Relaxed structures: Mo0.25W0.75Te2 on MoSi2N4

In the stack, the two sheets are strained by up to about 3% to share a cell.

The stack (Mo22N76Si38Te24W9), relaxed in r2SCAN+rVV10:
169
Lattice="12.4387 0 0 -6.2194 10.7723 0 0 0 28.1572" pbc="T T F"
N 1.637 0.189 6.982
N 6.547 0.756 6.982
N 11.457 1.323 6.982
N 3.928 1.89 6.983
N 8.838 2.457 6.983
N 1.31 3.024 6.982
N 6.219 3.591 6.983
N -1.31 4.158 6.983
N 3.601 4.725 6.982
N 8.511 5.291 6.982
N 0.982 5.858 6.982
N 5.892 6.425 6.983
N -1.637 6.993 6.982
N 3.273 7.559 6.983
N -4.256 8.126 6.982
N 0.655 8.693 6.982
N 5.564 9.26 6.982
N -1.964 9.828 6.983
N 2.946 10.394 6.982
Si 3.273 0.378 7.492
Si 8.183 0.945 7.492
Si 0.655 1.512 7.492
Si 5.565 2.079 7.492
Si 10.475 2.646 7.492
Si 2.946 3.213 7.492
Si 7.856 3.78 7.492
Si 0.327 4.346 7.492
Si 5.237 4.914 7.492
Si -2.291 5.481 7.492
Si 2.618 6.047 7.492
Si 7.529 6.614 7.492
Si 0 7.181 7.492
Si 4.91 7.749 7.491
Si -2.619 8.316 7.492
Si 2.292 8.883 7.492
Si -5.238 9.449 7.491
Si -0.327 10.016 7.492
Si 4.582 10.584 7.491
N 3.274 0.379 9.223
N 8.183 0.945 9.223
N 0.655 1.512 9.223
N 5.565 2.079 9.224
N 10.474 2.646 9.223
N 2.946 3.213 9.223
N 7.856 3.78 9.224
N 0.327 4.347 9.223
N 5.237 4.913 9.223
N -2.291 5.481 9.223
N 2.618 6.047 9.223
N 7.529 6.614 9.223
N 0 7.181 9.223
N 4.91 7.748 9.222
N -2.618 8.316 9.223
N 2.291 8.882 9.223
N -5.237 9.449 9.222
N -0.327 10.016 9.223
N 4.582 10.583 9.222
Mo 0 0 10.477
Mo 4.91 0.567 10.48
Mo 9.82 1.134 10.478
Mo 2.292 1.701 10.479
Mo 7.201 2.268 10.48
Mo -0.328 2.835 10.479
Mo 4.583 3.402 10.481
Mo 9.493 3.969 10.48
Mo 1.964 4.536 10.48
Mo 6.874 5.102 10.48
Mo -0.655 5.67 10.48
Mo 4.255 6.236 10.479
Mo -3.273 6.804 10.479
Mo 1.636 7.37 10.479
Mo 6.547 7.937 10.478
Mo -0.982 8.504 10.48
Mo 3.928 9.071 10.478
Mo -3.6 9.639 10.479
Mo 1.309 10.205 10.479
N 3.273 0.378 11.735
N 8.183 0.944 11.736
N 0.654 1.512 11.733
N 5.565 2.079 11.738
N 10.474 2.646 11.734
N 2.946 3.213 11.737
N 7.856 3.78 11.737
N 0.327 4.346 11.736
N 5.238 4.914 11.737
N -2.291 5.481 11.736
N 2.618 6.047 11.735
N 7.53 6.615 11.734
N 0 7.181 11.736
N 4.91 7.748 11.732
N -2.619 8.316 11.735
N 2.292 8.882 11.734
N -5.237 9.449 11.731
N -0.327 10.016 11.736
N 4.582 10.583 11.731
Si 3.272 0.378 13.466
Si 8.184 0.944 13.467
Si 0.654 1.512 13.463
Si 5.564 2.079 13.471
Si 10.475 2.645 13.465
Si 2.945 3.213 13.469
Si 7.857 3.78 13.469
Si 0.326 4.346 13.467
Si 5.238 4.915 13.468
Si -2.292 5.482 13.467
Si 2.619 6.047 13.466
Si 7.529 6.616 13.465
Si 0 7.181 13.467
Si 4.911 7.749 13.461
Si -2.619 8.317 13.466
Si 2.293 8.881 13.464
Si -5.238 9.45 13.46
Si -0.326 10.016 13.468
Si 4.582 10.583 13.46
N 1.634 0.189 13.969
N 6.548 0.755 13.978
N 11.456 1.321 13.968
N 3.926 1.889 13.978
N 8.839 2.455 13.975
N 1.307 3.022 13.975
N 6.22 3.592 13.979
N -1.311 4.157 13.976
N 3.601 4.725 13.977
N 8.51 5.293 13.976
N 0.983 5.858 13.977
N 5.893 6.429 13.972
N -1.637 6.994 13.977
N 3.276 7.559 13.97
N -4.257 8.129 13.971
N 0.657 8.693 13.976
N 5.565 9.261 13.964
N -1.965 9.828 13.975
N 2.948 10.392 13.97
Te 2.387 0.17 17.578
Te 8.599 0.173 17.583
Te -0.725 1.968 17.578
Te 5.494 1.966 17.576
Te 2.385 3.761 17.581
Te 8.601 3.761 17.577
Te -0.726 5.557 17.576
Te 5.492 5.552 17.578
Te -3.834 7.348 17.582
Te 2.379 7.35 17.578
Te -0.726 9.147 17.576
Te 5.493 9.146 17.58
Mo 0.311 0.171 19.359
W 6.522 0.171 19.359
W 3.424 1.962 19.36
W 9.642 1.971 19.359
W 0.305 3.762 19.359
Mo 6.529 3.76 19.36
W -2.797 5.55 19.359
W 3.422 5.56 19.359
Mo 0.309 7.352 19.36
W 6.524 7.35 19.359
W 3.421 9.142 19.359
W -2.796 9.151 19.359
Te 2.383 0.17 21.139
Te 8.602 0.17 21.135
Te -0.726 1.965 21.14
Te 5.493 1.966 21.14
Te 2.383 3.761 21.136
Te 8.602 3.761 21.14
Te -0.726 5.557 21.14
Te 5.493 5.556 21.14
Te -3.836 7.351 21.136
Te 2.382 7.352 21.14
Te -0.727 9.147 21.14
Te 5.493 9.148 21.139
